Computed properties of BeSb2 (C2/c)

The starting structure is a guess, made by putting other elements into another crystal's structure, and relaxing or resizing it with learned potentials.

The geometry is from r2SCAN (our DFT code, 500 eV cutoff) under symmetry constraints. Values from PBEsol (our DFT code) and the machine-learned potential MACE-MPA-0 follow a separate relaxation.

Computing times, on virtual CPUs of a shared AMD EPYC server
Method | k-points | One run
r2SCAN (our DFT code) | 3×3×3 | 76 s on 2 CPUs
r2SCAN (VASP) | 3×3×3 | not given
PBEsol (our DFT code) | 3×3×3 | 41 s on 2 CPUs
r2SCAN+rVV10 (VASP) | 3×3×3 | not given
HSE06 (our DFT code) | 2×2×2 | 76 s on 2 CPUs
MACE-MPA-0 | n/a | under 1 s on 1 CPU
One run is the wall time to compute the 24-atom cell from scratch, at fixed geometry with those k-points, plus any analysis of its bands, orbitals and charges, which differs between methods. Semilocal runs correct the energies, forces and stresses of HSE06 (our DFT code) for a coarse k-mesh, and a single run's time leaves them out.

data_BeSb2
_symmetry_space_group_name_H-M 'C2/c'
_symmetry_Int_Tables_number 15
_cell_length_a 11.932
_cell_length_b 11.93
_cell_length_c 9.312
_cell_angle_alpha 90
_cell_angle_beta 108.65
_cell_angle_gamma 90
loop_
_atom_site_label
_atom_site_fract_x
_atom_site_fract_y
_atom_site_fract_z
Be1 0.0823 0.1866 0.5793
Be2 0.3318 0.0621 0.0821
Sb1 0 0.0812 0.75
Sb2 0 0.4567 0.25
Sb3 0.0785 0.3124 0.06
Sb4 0.1725 0.0618 0.4424
Sb5 0.2696 0.1872 0.2528

Be has 4 Sb at 2.43 to 2.46 Å.

Property | r2SCAN | PBEsol | MACE-MPA-0
Formation energy (eV/atom) | −0.005 | 0.079 | 0.070
Bulk modulus (GPa) | n/a | 56 | 57
Shear modulus (GPa) | n/a | 34 | 23

At 0 K, PBEsol finds no imaginary vibration at the zone centre.